Relaxed crystal structures

Ru2AgGe (P63/mmc), relaxed in r2SCAN:
{"group": "P6_3/mmc", "cell": {"a": 2.838, "c": 17.031}, "sites": [["Ru", "4f", "1/3", "2/3", 0.6108], ["Ag", "2c", "1/3", "2/3", 0.25], ["Ge", "2a", 0, 0, 0]]}

Ru2AgGe (Fm-3m), relaxed in r2SCAN:
{"group": "Fm-3m", "cell": {"a": 6.137}, "sites": [["Ru", "8c", 0.25, 0.25, 0.25], ["Ag", "4b", 0.5, 0.5, 0.5], ["Ge", "4a", 0, 0, 0]]}

Ru2AgGe (Amm2), relaxed in r2SCAN:
{"group": "Amm2", "cell": {"a": 2.902, "b": 4.22, "c": 191.201}, "sites": [["Ru", "2a", 0, 0, 0], ["Ge", "2b", 0.5, 0, 0.4987], ["Ru", "2a", 0, 0, 0.5112], ["Ge", "2b", 0.5, 0, 0.0107], ["Ru", "2a", 0, 0, 0.0224], ["Ge", "2b", 0.5, 0, 0.5221], ["Ru", "2a", 0, 0, 0.5337], ["Ge", "2b", 0.5, 0, 0.0335], ["Ru", "2a", 0, 0, 0.0451], ["Ge", "2b", 0.5, 0, 0.5449], ["Ru", "2a", 0, 0, 0.5564], ["Ge", "2b", 0.5, 0, 0.0563], ["Ru", "2a", 0, 0, 0.0677], ["Ge", "2b", 0.5, 0, 0.5677], ["Ru", "2a", 0, 0, 0.5791], ["Ge", "2b", 0.5, 0, 0.079], ["Ru", "2a", 0, 0, 0.0904], ["Ge", "2b", 0.5, 0, 0.5904], ["Ru", "2a", 0, 0, 0.6018], ["Ge", "2b", 0.5, 0, 0.1018], ["Ru", "2a", 0, 0, 0.1131], ["Ge", "2b", 0.5, 0, 0.6131], ["Ru", "2a", 0, 0, 0.6245], ["Ge", "2b", 0.5, 0, 0.1245], ["Ru", "2a", 0, 0, 0.1358], ["Ge", "2b", 0.5, 0, 0.6358], ["Ru", "2a", 0, 0, 0.6472], ["Ge", "2b", 0.5, 0, 0.1472], ["Ru", "2a", 0, 0, 0.1585], ["Ge", "2b", 0.5, 0, 0.6586], ["Ru", "2a", 0, 0, 0.6699], ["Ge", "2b", 0.5, 0, 0.1699], ["Ru", "2a", 0, 0, 0.1812], ["Ge", "2b", 0.5, 0, 0.6813], ["Ru", "2a", 0, 0, 0.6925], ["Ge", "2b", 0.5, 0, 0.1926], ["Ru", "2a", 0, 0, 0.2038], ["Ge", "2b", 0.5, 0, 0.7042], ["Ru", "2a", 0, 0, 0.7153], ["Ge", "2b", 0.5, 0, 0.215], ["Ru", "2a", 0, 0, 0.2255], ["Ru", "2b", 0.5, 0, 0.7289], ["Ru", "2b", 0.5, 0, 0.2371], ["Ru", "2a", 0, 0, 0.7408], ["Ru", "2a", 0, 0, 0.249], ["Ru", "2b", 0.5, 0, 0.7529], ["Ru", "2b", 0.5, 0, 0.2611], ["Ru", "2a", 0, 0, 0.7649], ["Ru", "2a", 0, 0, 0.273], ["Ru", "2b", 0.5, 0, 0.7769], ["Ru", "2b", 0.5, 0, 0.285], ["Ru", "2a", 0, 0, 0.7888], ["Ru", "2a", 0, 0, 0.297], ["Ru", "2b", 0.5, 0, 0.8008], ["Ru", "2b", 0.5, 0, 0.309], ["Ru", "2a", 0, 0, 0.8128], ["Ru", "2a", 0, 0, 0.3211], ["Ru", "2b", 0.5, 0, 0.825], ["Ru", "2b", 0.5, 0, 0.3328], ["Ru", "2a", 0, 0, 0.8364], ["Ag", "2a", 0, 0, 0.3457], ["Ag", "2b", 0.5, 0, 0.8521], ["Ag", "2a", 0, 0, 0.3602], ["Ag", "2b", 0.5, 0, 0.8674], ["Ag", "2a", 0, 0, 0.375], ["Ag", "2b", 0.5, 0, 0.8824], ["Ag", "2a", 0, 0, 0.3899], ["Ag", "2b", 0.5, 0, 0.8974], ["Ag", "2a", 0, 0, 0.4049], ["Ag", "2b", 0.5, 0, 0.9124], ["Ag", "2a", 0, 0, 0.4199], ["Ag", "2b", 0.5, 0, 0.9274], ["Ag", "2a", 0, 0, 0.4349], ["Ag", "2b", 0.5, 0, 0.9424], ["Ag", "2a", 0, 0, 0.4498], ["Ag", "2b", 0.5, 0, 0.9574], ["Ag", "2a", 0, 0, 0.4648], ["Ag", "2b", 0.5, 0, 0.9723], ["Ag", "2a", 0, 0, 0.4798], ["Ag", "2b", 0.5, 0, 0.987]]}

Ru2AgGe (P1), relaxed in r2SCAN:
{"group": "P1", "cell": {"a": 4.785, "b": 4.933, "c": 50.622, "alpha": 91.58, "beta": 90.41, "gamma": 90.01}, "sites": [["Ru", "1a", 0.13, 0.13, 0.0123], ["Ge", "1a", 0.3188, 0.643, 0.0144], ["Ru", "1a", 0.8265, 0.6393, 0.0333], ["Ge", "1a", 0.6361, 0.1702, 0.0285], ["Ru", "1a", 0.3528, 0.8862, 0.0592], ["Ge", "1a", 0.1362, 0.3511, 0.0601], ["Ru", "1a", 0.6042, 0.3971, 0.081], ["Ge", "1a", 0.8236, 0.8554, 0.0776], ["Ru", "1a", 0.1061, 0.1589, 0.1058], ["Ge", "1a", 0.3202, 0.6981, 0.1088], ["Ru", "1a", 0.8549, 0.6645, 0.1288], ["Ge", "1a", 0.6404, 0.2031, 0.1253], ["Ru", "1a", 0.3573, 0.9196, 0.1536], ["Ge", "1a", 0.1434, 0.3794, 0.1567], ["Ru", "1a", 0.6119, 0.426, 0.1766], ["Ge", "1a", 0.8256, 0.8842, 0.1732], ["Ru", "1a", 0.1138, 0.1843, 0.2014], ["Ge", "1a", 0.3278, 0.7263, 0.2047], ["Ru", "1a", 0.8623, 0.6907, 0.2244], ["Ge", "1a", 0.6481, 0.231, 0.2211], ["Ru", "1a", 0.3642, 0.947, 0.2493], ["Ge", "1a", 0.1507, 0.4068, 0.2526], ["Ru", "1a", 0.6193, 0.4537, 0.2723], ["Ge", "1a", 0.8327, 0.9114, 0.269], ["Ru", "1a", 0.121, 0.2115, 0.2972], ["Ge", "1a", 0.3352, 0.7537, 0.3005], ["Ru", "1a", 0.8698, 0.7178, 0.3202], ["Ge", "1a", 0.6557, 0.2586, 0.3169], ["Ru", "1a", 0.3716, 0.9738, 0.3449], ["Ge", "1a", 0.1586, 0.434, 0.3483], ["Ru", "1a", 0.6265, 0.4823, 0.3682], ["Ge", "1a", 0.8396, 0.9402, 0.3648], ["Ru", "1a", 0.1325, 0.2398, 0.3928], ["Ge", "1a", 0.3395, 0.7803, 0.396], ["Ru", "1a", 0.8725, 0.7471, 0.4163], ["Ge", "1a", 0.6691, 0.277, 0.4129], ["Ru", "1a", 0.3739, 0.9927, 0.4407], ["Ge", "1a", 0.1773, 0.4739, 0.4431], ["Ru", "1a", 0.6575, 0.4604, 0.4635], ["Ge", "1a", 0.8378, 0.9455, 0.4643], ["Ru", "1a", 0.1571, 0.2965, 0.4879], ["Ru", "1a", 0.3222, 0.802, 0.4896], ["Ru", "1a", 0.6576, 0.1766, 0.5098], ["Ru", "1a", 0.8338, 0.6682, 0.5097], ["Ru", "1a", 0.1585, 1.0306, 0.5332], ["Ru", "1a", 0.3267, 0.5328, 0.5333], ["Ru", "1a", 0.6614, 0.8981, 0.5554], ["Ru", "1a", 0.83, 0.3977, 0.5551], ["Ru", "1a", 0.1618, 0.7585, 0.5781], ["Ru", "1a", 0.3311, 0.2593, 0.5784], ["Ru", "1a", 0.6644, 0.6253, 0.6006], ["Ru", "1a", 0.8338, 1.1244, 0.6004], ["Ru", "1a", 0.1659, 0.4815, 0.6237], ["Ru", "1a", 0.3333, 0.9832, 0.6236], ["Ru", "1a", 0.6637, 0.3503, 0.6455], ["Ru", "1a", 0.8402, 0.8497, 0.6456], ["Ru", "1a", 0.1685, 0.2139, 0.6685], ["Ru", "1a", 0.3397, 0.7144, 0.6685], ["Ru", "1a", 0.6649, 1.077, 0.6893], ["Ru", "1a", 0.8446, 0.5765, 0.6893], ["Ag", "1a", 0.1279, 0.9791, 0.7187], ["Ag", "1a", 0.3874, 0.4795, 0.7189], ["Ag", "1a", 0.6125, 0.9579, 0.7464], ["Ag", "1a", 0.9068, 0.4574, 0.7464], ["Ag", "1a", 0.1014, 0.9541, 0.7759], ["Ag", "1a", 0.4229, 0.4547, 0.7759], ["Ag", "1a", 0.5969, 0.9601, 0.8048], ["Ag", "1a", 0.9315, 0.4594, 0.8046], ["Ag", "1a", 0.0951, 0.9671, 0.8338], ["Ag", "1a", 0.4375, 0.4673, 0.8338], ["Ag", "1a", 0.5952, 0.9741, 0.8631], ["Ag", "1a", 0.9406, 0.4753, 0.8627], ["Ag", "1a", 0.0964, 0.9848, 0.8921], ["Ag", "1a", 0.4421, 0.4798, 0.8916], ["Ag", "1a", 0.5982, 0.9863, 0.9214], ["Ag", "1a", 0.9426, 0.496, 0.9205], ["Ag", "1a", 0.1027, 1.012, 0.9513], ["Ag", "1a", 0.4424, 0.4949, 0.9494], ["Ag", "1a", 0.6104, -0.0039, 0.9787], ["Ag", "1a", 0.939, 0.521, 0.9772]]}

Ru2AgGe (P21), relaxed in r2SCAN:
{"group": "P2_1", "cell": {"a": 4.927, "b": 4.766, "c": 50.933, "beta": 89.44}, "sites": [["Ag", "2a", 0.499, 0.5109, 0.0144], ["Ag", "2a", -0.0001, 0.8585, 0.0147], ["Ag", "2a", 0.4999, 0.0119, 0.0433], ["Ag", "2a", -0.0035, 0.3589, 0.0435], ["Ag", "2a", 0.4908, 0.5133, 0.0722], ["Ag", "2a", -0.0008, 0.8591, 0.0728], ["Ag", "2a", 0.4962, 0.015, 0.1009], ["Ag", "2a", 0.9811, 0.3569, 0.1026], ["Ag", "2a", 0.4772, 0.52, 0.129], ["Ag", "2a", 0.0004, 0.8514, 0.1299], ["Ru", "2a", 0.886, 0.3336, 0.1635], ["Ge", "2a", 0.372, 0.1431, 0.1659], ["Ru", "2a", 0.3802, 0.6377, 0.1848], ["Ge", "2a", 0.8487, 0.828, 0.1798], ["Ru", "2a", 0.1367, 0.1143, 0.2105], ["Ge", "2a", 0.6725, 0.3299, 0.2113], ["Ru", "2a", 0.6296, 0.8629, 0.2324], ["Ge", "2a", 0.1705, 0.6442, 0.2289], ["Ru", "2a", 0.8723, 0.3628, 0.2569], ["Ge", "2a", 0.3346, 0.1507, 0.2599], ["Ru", "2a", 0.3725, 0.6179, 0.28], ["Ge", "2a", 0.8343, 0.831, 0.2764], ["Ru", "2a", 0.122, 0.121, 0.3045], ["Ge", "2a", 0.6608, 0.328, 0.3075], ["Ru", "2a", 0.6204, 0.8582, 0.3277], ["Ge", "2a", 0.1505, 0.655, 0.3244], ["Ru", "2a", 0.8557, 0.3574, 0.3521], ["Ge", "2a", 0.3369, 0.1617, 0.3544], ["Ru", "2a", 0.3158, 0.641, 0.3746], ["Ge", "2a", 0.8007, 0.8206, 0.3756], ["Ru", "2a", 0.1419, 0.1388, 0.3989], ["Ru", "2a", 0.6472, 0.3043, 0.4008], ["Ru", "2a", 0.0148, 0.6375, 0.421], ["Ru", "2a", 0.5053, 0.8148, 0.4206], ["Ru", "2a", 0.8598, 0.1371, 0.4441], ["Ru", "2a", 0.3624, 0.3044, 0.4443], ["Ru", "2a", 0.7196, 0.6375, 0.4661], ["Ru", "2a", 0.2182, 0.8066, 0.4659], ["Ru", "2a", 0.571, 0.1368, 0.4887], ["Ru", "2a", 0.0729, 0.3066, 0.4891]]}

Ru2AgGe (P-1), relaxed in r2SCAN:
{"group": "P-1", "cell": {"a": 2.898, "b": 4.202, "c": 58.253, "alpha": 90.03, "beta": 91.44, "gamma": 90}, "sites": [["Ru", "2i", 0.0069, 0.2501, 0.0135], ["Ru", "2i", 0.033, 0.7506, 0.0653], ["Ru", "2i", 0.0466, 0.2508, 0.0924], ["Ru", "2i", 0.3374, 0.2472, 0.6775], ["Ru", "2i", 0.3559, 0.7475, 0.7142], ["Ru", "2i", 0.3743, 0.2477, 0.7512], ["Ru", "2i", 0.3929, 0.748, 0.7884], ["Ru", "2i", 0.4119, 0.2483, 0.8254], ["Ru", "2i", 0.4313, 0.7487, 0.8633], ["Ru", "2i", 0.4479, 0.249, 0.8966], ["Ru", "2i", 0.4732, 0.7495, 0.947], ["Ru", "2i", 0.4867, 0.2498, 0.9739], ["Ag", "2i", 0.1841, 0.7494, 0.3652], ["Ag", "2i", 0.2077, 0.7496, 0.4136], ["Ag", "2i", 0.2318, 0.7498, 0.4628], ["Ag", "2i", 0.2559, 0.7501, 0.5121], ["Ag", "2i", 0.28, 0.7503, 0.5614], ["Ag", "2i", 0.3041, 0.7505, 0.6108], ["Ge", "2i", 0.0696, 0.7513, 0.138], ["Ge", "2i", 0.0877, 0.2516, 0.1738], ["Ge", "2i", 0.1073, 0.752, 0.2121], ["Ge", "2i", 0.126, 0.2523, 0.2495], ["Ge", "2i", 0.1449, 0.7525, 0.2873], ["Ge", "2i", 0.1649, 0.2527, 0.327]]}
